Relaxed structures: Fd-3m ZnAl2O4(110) on P-4m2 Ga2AsP(100) [zincblende (110)]

1 cell of ZnAl2O4(110) on 2 of Ga2AsP(100), with [1-10] along [001]; the film is strained by −2.4% and −2.9% in the plane and +2.0% along its normal. The learned potential PET-MAD placed the film on the substrate, for up to three pairs of terminations. DFT then relaxed up to 6 Å on each side of the interface, with the rest of the substrate held and the rest of the film rigid, and the same atoms of each slab alone.

The strained slab of Fd-3m ZnAl2O4(110) alone (28 Al, 56 O and 14 Zn atoms), relaxed in r2SCAN+rVV10:
98
Lattice="0 5.5611 0 -7.8245 0 0 0 0 34.56" pbc="T T F"
O -0.572 0.601 6.769
O -3.941 0.594 7.315
Al -2.139 0.595 7.355
Zn -7.101 0.594 8.139
O -2.287 1.894 8.608
O -5.955 2.059 8.628
O -5.956 4.688 8.627
O -2.286 4.853 8.604
Al -4.216 1.861 8.671
Zn -1.139 3.373 8.678
Al -4.216 4.886 8.669
O -4.163 3.374 9.716
Al -6.084 3.374 9.892
O -3.949 0.592 9.95
Al -2.106 0.593 10.1
O -0.28 0.593 10.16
O -0.084 3.373 10.194
Zn -3.195 3.373 11.442
Zn -5.076 0.592 11.525
O -2.041 1.844 11.486
Al -0.143 1.97 11.455
O -6.114 2.161 11.462
O -6.114 4.584 11.461
Al -0.143 4.776 11.455
O -2.041 4.902 11.485
O -0.257 0.591 12.735
O -0.07 3.374 12.735
Al -2.119 0.592 12.918
Al -6.032 3.373 12.919
O -3.982 0.594 13.102
O -4.169 3.371 13.103
Zn -7.067 0.599 14.372
O -2.204 1.82 14.372
Al -4.075 1.982 14.372
O -5.947 2.144 14.372
Zn -1.085 3.367 14.373
O -5.956 4.612 14.372
Al -4.076 4.763 14.372
O -2.195 4.914 14.373
O -3.982 0.594 15.642
O -4.169 3.372 15.642
Al -2.12 0.593 15.827
Al -6.031 3.372 15.826
O -0.257 0.591 16.01
O -0.07 3.374 16.009
Zn -4.997 0.586 17.28
O -2.043 1.832 17.28
Al -0.164 1.982 17.279
O -6.107 2.134 17.28
Zn -3.154 3.379 17.28
O -6.116 4.601 17.279
Al -0.163 4.763 17.28
O -2.034 4.925 17.279
O -0.257 0.591 18.549
O -0.07 3.374 18.55
Al -2.119 0.592 18.733
Al -6.032 3.373 18.734
O -3.982 0.594 18.917
O -4.169 3.371 18.917
Zn -7.067 0.599 20.187
O -2.204 1.82 20.186
Al -4.075 1.982 20.187
O -5.947 2.144 20.186
Zn -1.085 3.367 20.187
O -5.956 4.612 20.187
Al -4.076 4.763 20.187
O -2.195 4.914 20.187
O -3.982 0.594 21.457
O -4.169 3.372 21.457
Al -2.12 0.593 21.641
Al -6.031 3.372 21.64
O -0.257 0.591 21.824
O -0.07 3.374 21.824
Zn -5.08 0.593 23.032
O -2.042 1.847 23.069
Al -0.144 1.969 23.103
O -6.114 2.161 23.093
Zn -3.196 3.374 23.112
O -6.113 4.584 23.095
Al -0.144 4.776 23.103
O -2.043 4.899 23.07
O -0.281 0.592 24.391
O -0.082 3.372 24.363
Al -2.103 0.592 24.45
O -3.945 0.591 24.599
Al -6.083 3.375 24.664
O -4.159 3.377 24.839
Al -4.21 1.863 25.877
O -2.291 1.894 25.949
O -5.951 2.06 25.929
Zn -1.142 3.37 25.871
O -5.95 4.689 25.932
Al -4.21 4.886 25.883
O -2.285 4.851 25.96
Zn -7.091 0.595 26.432
O -3.94 0.596 27.237
Al -2.137 0.597 27.201
O -0.572 0.616 27.798

The interface (28 Al, 12 As, 24 Ga, 56 O, 12 P and 14 Zn atoms), relaxed in r2SCAN+rVV10:
146
Lattice="0 5.5611 0 -7.8245 0 0 0 0 57.6" pbc="T T F"
P -5.868 2.947 6.895
P -1.956 2.947 6.895
Ga -3.914 1.808 7.436
Ga -0.001 1.808 7.436
Ga -5.863 4.116 8.962
Ga -1.951 4.116 8.962
As -7.82 5.553 9.006
As -3.908 5.553 9.006
Ga -7.823 1.444 10.977
Ga -3.91 1.444 10.977
P -5.867 2.796 10.963
P -1.955 2.796 10.963
As -3.912 0 12.924
As 0 0 12.924
Ga -5.868 4.122 12.924
Ga -1.956 4.122 12.924
Ga -3.912 1.439 14.88
Ga 0 1.439 14.88
P -5.868 2.781 14.88
P -1.956 2.781 14.88
As -3.912 0 16.836
As 0 0 16.836
Ga -5.868 4.122 16.836
Ga -1.956 4.122 16.836
Ga -3.912 1.439 18.792
Ga 0 1.439 18.792
P -5.868 2.781 18.792
P -1.956 2.781 18.792
As -3.912 0 20.748
As 0 0 20.748
Ga -5.868 4.122 20.748
Ga -1.956 4.122 20.748
Ga -3.912 1.439 22.704
Ga 0 1.439 22.704
P -5.868 2.781 22.704
P -1.956 2.781 22.704
Ga -5.867 4.137 24.632
As -3.91 0.011 24.668
As -0.006 0.014 24.691
Ga -1.961 4.129 24.651
P -5.844 2.78 26.555
P -1.966 2.774 26.607
Ga -3.914 1.389 26.683
Ga -7.809 1.468 26.661
Ga -5.815 4.275 28.358
Ga -2.124 4.329 28.362
As -7.812 0.12 28.738
As -3.956 0.217 28.807
O -6.301 3.128 29.833
O -1.982 3.255 30.18
Al -0.142 3.241 30.298
Zn -6.983 0.439 31.316
Zn -5.14 3.182 31.386
O -3.98 1.721 31.598
Al -2.244 1.903 31.605
O -0.348 1.948 31.551
O -0.322 4.468 31.615
O -3.982 4.655 31.617
Al -2.235 4.504 31.652
O -2.209 0.427 32.681
Al -4.168 0.418 32.85
O -2.035 3.189 32.874
O -6.023 0.418 33.049
Al -0.19 3.194 33.036
O -6.177 3.191 33.111
Zn -1.252 0.414 34.391
O -4.21 1.625 34.39
Al -6.067 1.799 34.381
O -0.123 1.95 34.419
O -0.124 4.438 34.427
Al -6.068 4.59 34.377
O -4.211 4.765 34.391
Zn -3.166 3.194 34.453
O -5.983 0.415 35.663
O -6.17 3.193 35.663
Al -4.121 0.414 35.848
Al -0.208 3.193 35.847
O -2.258 0.412 36.031
O -2.071 3.195 36.031
Zn -6.998 0.408 37.301
O -4.044 1.653 37.301
Al -2.164 1.803 37.301
O -0.284 1.955 37.301
Zn -5.155 3.2 37.301
O -0.293 4.422 37.3
Al -2.164 4.584 37.301
O -4.035 4.746 37.3
O -2.257 0.412 38.571
O -2.071 3.195 38.571
Al -4.12 0.413 38.754
Al -0.208 3.194 38.755
O -5.983 0.415 38.938
O -6.17 3.192 38.938
Zn -1.243 0.42 40.208
O -4.205 1.641 40.207
Al -6.076 1.803 40.208
O -0.123 1.965 40.207
Zn -3.086 3.188 40.208
O -0.132 4.433 40.208
Al -6.077 4.584 40.208
O -4.196 4.735 40.208
O -5.983 0.415 41.478
O -6.17 3.193 41.478
Al -4.121 0.414 41.662
Al -0.208 3.193 41.661
O -2.258 0.412 41.845
O -2.071 3.195 41.845
Zn -6.998 0.408 43.115
O -4.044 1.653 43.115
Al -2.164 1.803 43.115
O -0.284 1.955 43.115
Zn -5.155 3.2 43.115
O -0.293 4.422 43.114
Al -2.164 4.584 43.115
O -4.035 4.746 43.114
O -2.257 0.412 44.385
O -2.071 3.195 44.385
Al -4.12 0.413 44.568
Al -0.208 3.194 44.57
O -5.983 0.415 44.752
O -6.17 3.192 44.753
Zn -1.284 0.414 46.04
O -4.202 1.625 46.023
Al -6.057 1.817 46.031
O -0.131 1.94 45.999
Zn -3.169 3.194 45.961
O -0.131 4.448 45.997
Al -6.057 4.571 46.031
O -4.203 4.763 46.022
O -5.995 0.413 47.291
O -6.194 3.194 47.32
Al -0.192 3.194 47.378
O -2.034 3.192 47.528
Al -4.171 0.416 47.592
O -2.247 0.418 47.768
Zn -7.055 0.411 48.8
Al -2.298 1.926 48.811
Al -2.299 4.465 48.805
O -4.039 1.73 48.86
O -0.374 1.891 48.888
O -0.38 4.495 48.877
O -4.04 4.662 48.858
Zn -5.18 3.197 49.36
Al -0.226 3.198 50.13
O -2.029 3.197 50.165
O -6.485 3.218 50.726
